Relaxed structures from a DFT study of a vacancy of Ge in GeO2 (P42/mnm)

They can include metastable forms, forms that only their symmetry keeps from distorting, and reference structures, such as a clean host or a free molecule. Many lattices were held, and may come from another functional. Learned potentials proposed many of the starting structures, and made any amorphous part.

A supercell with the defect (47 Ge and 96 O atoms, net moment 2 μB), relaxed in HSE06:
143
Lattice="0 8.8233 8.6103 8.8233 0 -8.6103 0 8.8233 -8.6103" pbc="T T T"
O 7.516 7.474 -14.366
Ge 8.647 8.999 -14.253
O 7.988 5.28 -12.942
O 5.266 7.959 -12.902
O 7.92 9.726 -12.802
Ge 8.817 4.416 -11.497
O 7.475 7.468 -11.48
Ge 4.426 8.827 -11.466
O 5.749 10.184 -11.462
O 7.463 11.897 -11.462
Ge 8.82 13.221 -11.466
O 7.97 5.266 -10.051
O 5.258 12.389 -10.063
Ge 6.631 6.597 -10.048
O 5.263 7.941 -10.035
O 3.566 9.656 -10.041
O 7.966 9.681 -10.032
Ge 6.601 11.046 -10.044
O 7.99 14.08 -10.041
O 7.486 3.048 -8.61
Ge 4.56 4.264 -8.611
Ge 8.821 4.39 -8.612
O 5.783 5.723 -8.61
O 3.066 7.424 -8.59
O 7.469 7.466 -8.61
Ge 4.431 8.84 -8.61
Ge 8.814 8.833 -8.605
O 5.767 10.179 -8.612
O 7.467 11.879 -8.612
Ge 8.806 13.216 -8.61
Ge 6.722 2.101 -7.172
O 3.667 5.157 -7.186
O 7.972 5.265 -7.171
Ge 2.424 6.399 -7.182
Ge 6.635 6.598 -7.173
O 5.265 7.943 -7.182
O 3.574 9.67 -7.186
O 7.966 9.681 -7.182
Ge 2.191 11.041 -7.211
Ge 6.604 11.043 -7.179
O 5.26 12.387 -7.162
O 7.977 14.072 -7.186
Ge 6.605 15.455 -7.211
O 7.993 0.831 -7.099
O 5.335 3.488 -7.144
O 1.336 5.819 -5.814
O 3.005 7.487 -5.814
Ge 4.427 8.838 -5.761
O 1.349 10.13 -5.755
O 5.752 10.184 -5.76
O 3.045 11.872 -5.751
O 7.463 11.894 -5.76
Ge 8.809 13.22 -5.761
Ge 4.389 13.258 -5.755
O 5.775 14.602 -5.751
O 5.758 1.348 -5.701
O 3.082 3.043 -5.732
O 7.475 3.065 -5.701
Ge 4.472 4.351 -5.716
Ge 8.82 4.413 -5.728
O 5.78 5.741 -5.731
O 7.474 7.467 -5.74
O 7.927 9.72 -4.401
Ge 2.206 2.197 -4.294
Ge 6.584 2.239 -4.283
O 0.87 3.577 -4.33
O 5.262 3.561 -4.268
O 3.549 5.274 -4.338
O 7.987 5.272 -4.285
Ge 6.627 6.617 -4.294
Ge 2.172 6.651 -4.328
O 0.81 8.013 -4.344
O 5.246 7.953 -4.33
O 3.543 9.659 -4.331
Ge 2.206 11.015 -4.32
Ge 6.588 11.059 -4.327
O 0.864 12.38 -4.291
O 5.259 12.387 -4.345
O 3.555 14.092 -4.292
Ge 6.631 15.44 -4.32
O 3.053 3.057 -2.866
Ge 4.383 4.44 -2.861
O 1.331 5.794 -2.901
O 5.767 5.771 -2.866
O 3.029 7.493 -2.901
O 7.483 7.478 -2.87
Ge 4.408 8.83 -2.887
Ge 8.665 8.982 -2.936
O 1.356 10.172 -2.869
O 5.735 10.184 -2.921
O 3.078 11.87 -2.882
O 7.462 11.912 -2.921
Ge 4.457 13.19 -2.899
O 5.777 14.569 -2.882
Ge 0.006 8.818 -2.833
O 1.369 14.594 -2.825
O 3.053 16.278 -2.825
O 0.859 3.593 -1.46
O 3.536 5.287 -1.457
O 5.23 7.964 -1.46
O 7.944 9.703 -1.534
Ge 6.694 10.952 -1.451
O 5.326 12.32 -1.471
Ge 2.193 2.223 -1.408
Ge 2.204 6.62 -1.44
Ge 6.6 6.63 -1.408
O 0.853 7.971 -1.424
O 3.557 9.677 -1.441
Ge 2.226 11.015 -1.437
O 0.883 12.383 -1.424
O 3.651 13.996 -1.415
Ge 2.391 15.255 -1.431
O 0.883 16.764 -1.341
O 0.594 17.054 -0.177
O 1.418 1.448 -0.004
O 3.105 3.124 -0.004
Ge 4.406 4.417 -0.002
O 5.699 5.718 -0.004
O 1.345 5.77 -0.001
O 7.376 7.405 -0.004
O 3.054 7.479 -0.001
Ge 4.434 8.826 -0.002
O 1.358 10.178 0
O 5.776 10.16 0.001
O 3.1 11.863 0.001
O 1.399 14.58 0.02
Ge 2.204 6.619 1.437
O 0.852 7.971 1.431
O 3.559 9.675 1.44
Ge 2.226 11.012 1.437
O 0.88 12.381 1.428
O 0.858 3.587 1.455
O 3.539 5.284 1.452
O 5.236 7.965 1.455
Ge 0.007 8.817 2.849
O 1.334 5.789 2.894
O 3.034 7.489 2.894
Ge 4.41 8.827 2.882
O 1.357 10.172 2.87
Ge 2.181 6.642 4.32
O 3.551 9.659 4.326
O 0.817 8.006 4.351
O 1.346 10.164 5.74

A supercell with the defect (47 Ge and 96 O atoms), relaxed in HSE06:
143
Lattice="0 8.8233 8.6103 8.8233 0 -8.6103 0 8.8233 -8.6103" pbc="T T T"
O 7.473 7.44 -14.353
Ge 8.726 8.928 -14.413
O 7.98 5.28 -12.916
Ge 6.624 6.621 -12.862
O 5.266 7.969 -12.895
O 7.938 9.693 -12.893
Ge 8.812 4.412 -11.476
O 7.48 7.475 -11.468
Ge 4.409 8.828 -11.459
O 5.75 10.201 -11.462
O 7.459 11.914 -11.471
O 7.97 5.281 -10.042
Ge 6.621 6.61 -10.032
O 5.286 7.97 -10.045
O 3.57 9.666 -10.035
O 7.972 9.688 -10.049
Ge 6.623 11.036 -10.042
O 5.293 12.449 -10.033
O 7.981 14.149 -10.036
O 7.454 3.067 -8.611
Ge 8.805 4.387 -8.611
O 5.767 5.752 -8.611
O 3.147 7.382 -8.611
O 7.474 7.478 -8.611
Ge 4.407 8.81 -8.611
Ge 8.815 8.832 -8.611
O 5.764 10.198 -8.611
O 7.471 11.907 -8.611
O 0.897 7.9 -7.415
Ge 6.665 2.145 -7.17
O 5.28 3.527 -7.164
O 3.59 5.218 -7.171
O 7.97 5.281 -7.179
Ge 2.269 6.531 -7.197
Ge 6.621 6.61 -7.189
O 5.286 7.97 -7.176
O 3.57 9.666 -7.186
O 7.972 9.688 -7.172
Ge 2.153 10.993 -7.224
Ge 6.623 11.036 -7.179
O 5.293 12.449 -7.188
O 7.981 14.149 -7.185
O 7.861 0.834 -7.114
Ge 6.531 15.364 -7.024
O 1.353 5.753 -5.754
O 5.767 5.755 -5.753
O 3.03 7.474 -5.773
O 7.48 7.475 -5.753
Ge 4.409 8.828 -5.763
O 1.341 10.148 -5.765
O 5.75 10.201 -5.759
O 3.035 11.866 -5.773
O 7.459 11.914 -5.751
O 5.706 1.38 -5.698
O 3.052 3.04 -5.731
O 7.446 3.091 -5.713
Ge 4.422 4.379 -5.738
Ge 8.812 4.412 -5.746
Ge 4.35 13.209 -5.734
O 5.728 14.558 -5.662
Ge 6.624 6.621 -4.359
O 0.815 7.987 -4.373
Ge 6.601 2.221 -4.297
O 0.852 3.553 -4.298
O 5.238 3.552 -4.287
O 3.535 5.258 -4.317
O 7.98 5.28 -4.306
Ge 2.182 6.638 -4.322
O 5.266 7.969 -4.327
O 3.538 9.665 -4.334
O 7.938 9.693 -4.328
Ge 2.193 11.015 -4.325
Ge 6.601 11.045 -4.313
O 0.852 12.376 -4.313
O 5.238 12.375 -4.324
O 3.535 14.081 -4.294
Ge 4.349 4.386 -2.878
O 5.728 5.735 -2.949
O 1.353 5.782 -2.876
O 7.473 7.44 -2.868
O 3.06 7.484 -2.886
Ge 0 8.83 -2.891
Ge 4.415 8.845 -2.894
O 1.35 10.166 -2.882
O 5.706 10.203 -2.912
O 3.052 11.863 -2.88
O 7.446 11.915 -2.897
Ge 0.009 13.236 -2.878
Ge 4.422 13.202 -2.873
O 1.353 14.576 -2.857
O 5.767 14.579 -2.858
O 3.035 3.043 -2.838
Ge 8.726 8.928 -2.808
O 3.03 16.297 -2.838
Ge 6.531 6.541 -1.587
O 7.861 9.657 -1.497
Ge 2.153 2.17 -1.387
O 0.848 3.587 -1.446
O 3.602 5.316 -1.426
Ge 2.198 6.64 -1.436
O 0.853 7.983 -1.443
O 5.314 7.969 -1.446
O 3.556 9.655 -1.444
Ge 2.208 11.016 -1.441
Ge 6.665 10.968 -1.441
O 0.832 12.367 -1.445
O 5.281 12.35 -1.447
O 3.59 14.041 -1.44
Ge 2.269 15.354 -1.414
O 0.897 16.723 -1.197
O 1.375 1.413 0
O 3.08 3.096 0
Ge 4.344 4.358 0
O 1.363 5.775 0
O 5.941 5.95 0
O 3.077 7.486 0
Ge 4.432 8.836 0
O 1.352 10.174 0
O 5.727 10.182 0
O 3.06 11.863 0
Ge 0.005 13.228 0
Ge 4.461 13.174 0
O 1.443 14.452 -0.001
O 0.124 16.565 -0.001
O 0.848 3.586 1.445
O 3.602 5.316 1.425
Ge 2.198 6.64 1.435
O 0.853 7.983 1.442
O 5.314 7.969 1.445
O 3.556 9.655 1.443
Ge 2.208 11.016 1.441
O 0.832 12.367 1.444
O 1.353 5.782 2.876
O 3.06 7.484 2.885
Ge 0 8.83 2.891
Ge 4.415 8.845 2.893
O 1.35 10.166 2.881
Ge 0.009 13.236 2.877
Ge 2.182 6.638 4.321
O 3.538 9.665 4.333
Ge 2.193 11.015 4.325
O 0.815 7.986 4.373
O 1.341 10.148 5.764
